Relaxed structures: F-43m AgI(110) on Pa-3 MgSe2(110)

2 cells of AgI(110) on 1 of MgSe2(110), with [001] along [001]; the film is strained by −1.1% and −1.1% in the plane and +1.6% along its normal. The learned potential PET-MAD placed the film on the substrate, for up to three pairs of terminations. DFT then relaxed up to 6 Å on each side of the interface, with the rest of the substrate held and the rest of the film rigid, and the same atoms of each slab alone.

The interface (16 Ag, 16 I, 16 Mg and 32 Se atoms), relaxed in r2SCAN+rVV10:
80
Lattice="6.4411 0 0 0 9.1091 0 0 0 50.4" pbc="T T F"
Se 5.458 2.262 7.379
Se 5.722 5.902 8.318
Se 0.795 7.771 8.382
Mg 3.246 2.304 8.724
Mg 3.304 6.923 8.801
Se 0.571 2.331 9.204
Se 3.967 0.098 9.791
Mg 6.397 4.597 10.588
Mg 0.112 9.101 10.633
Se 3.917 3.616 10.831
Se 2.466 5.49 10.757
Se 2.553 9.108 11.73
Se 5.768 6.844 11.995
Se 5.755 1.307 12.988
Mg 3.22 2.277 12.988
Se 0.686 3.248 12.988
Mg 3.22 6.832 12.988
Se 0.686 6.832 13.958
Se 3.907 4.554 14.295
Mg 0 0 15.265
Se 2.534 0.97 15.265
Mg 0 4.554 15.265
Se 3.907 8.139 15.265
Se 2.534 4.554 16.235
Se 5.755 2.277 16.572
Mg 3.22 2.277 17.542
Se 5.755 5.862 17.542
Mg 3.22 6.832 17.542
Se 0.686 7.802 17.542
Se 0.686 2.277 18.513
Se 3.907 0 18.849
Mg 0.008 0.003 19.806
Se 3.894 3.571 19.822
Mg 6.431 4.551 19.817
Se 2.529 5.515 19.812
Se 2.534 9.101 20.789
Se 5.769 6.84 21.094
Se 5.723 1.318 22.065
Mg 3.183 2.267 22.117
Se 0.655 3.257 22.118
Mg 3.254 6.798 22.076
Se 0.702 6.773 23.037
Se 3.93 4.511 23.422
Mg 6.414 9.062 24.201
Se 2.483 0.877 24.346
Se 3.932 8.115 24.298
Mg 6.418 4.565 24.394
Se 2.465 4.623 25.287
I 5.92 1.965 26.252
Ag 3.03 2.29 26.497
Ag 3.167 6.822 26.516
I 6.024 6.127 26.804
Ag 1.076 1.492 28.525
Ag 1.584 6.104 28.807
I 3.052 8.53 28.762
I 2.933 3.663 29.009
I 6.342 1.408 31.133
Ag 4.682 3.686 31.135
I 6.342 5.963 31.133
Ag 4.682 8.24 31.135
Ag 1.461 1.408 33.474
I 3.122 3.686 33.472
Ag 1.461 5.963 33.474
I 3.122 8.24 33.472
I 6.342 1.408 35.811
Ag 4.682 3.686 35.812
I 6.342 5.963 35.811
Ag 4.682 8.24 35.812
I 3.122 3.686 38.15
I 3.122 8.24 38.15
Ag 1.461 1.408 38.151
Ag 1.461 5.963 38.151
I 6.24 1.42 40.425
I 6.24 5.974 40.425
Ag 4.475 3.684 40.639
Ag 4.475 8.239 40.639
Ag 2.345 1.513 41.634
Ag 2.345 6.068 41.634
I 3.118 3.786 43.049
I 3.118 8.341 43.049

The strained slab of F-43m AgI(110) alone (16 Ag and 16 I atoms), relaxed in r2SCAN+rVV10:
32
Lattice="6.4411 0 0 0 9.1091 0 0 0 30.24" pbc="T T F"
I 6.324 1.025 6.76
I 6.324 5.581 6.761
Ag 5.436 3.27 8.083
Ag 5.435 7.825 8.086
Ag 1.271 1.615 9.075
Ag 1.275 6.168 9.075
I 3.013 3.807 9.338
I 3.012 8.363 9.339
I 6.367 1.424 11.581
Ag 4.707 3.701 11.582
I 6.367 5.978 11.581
Ag 4.707 8.255 11.582
Ag 1.486 1.424 13.921
I 3.147 3.701 13.92
Ag 1.486 5.978 13.921
I 3.147 8.255 13.92
I 6.367 1.424 16.258
Ag 4.707 3.701 16.26
I 6.367 5.978 16.258
Ag 4.707 8.255 16.26
Ag 1.486 1.424 18.599
I 3.147 3.701 18.597
Ag 1.486 5.978 18.599
I 3.147 8.255 18.597
I 6.265 1.435 20.872
I 6.265 5.99 20.872
Ag 4.5 3.7 21.087
Ag 4.5 8.254 21.087
Ag 2.37 1.528 22.081
Ag 2.37 6.083 22.081
I 3.143 3.801 23.496
I 3.143 8.356 23.496
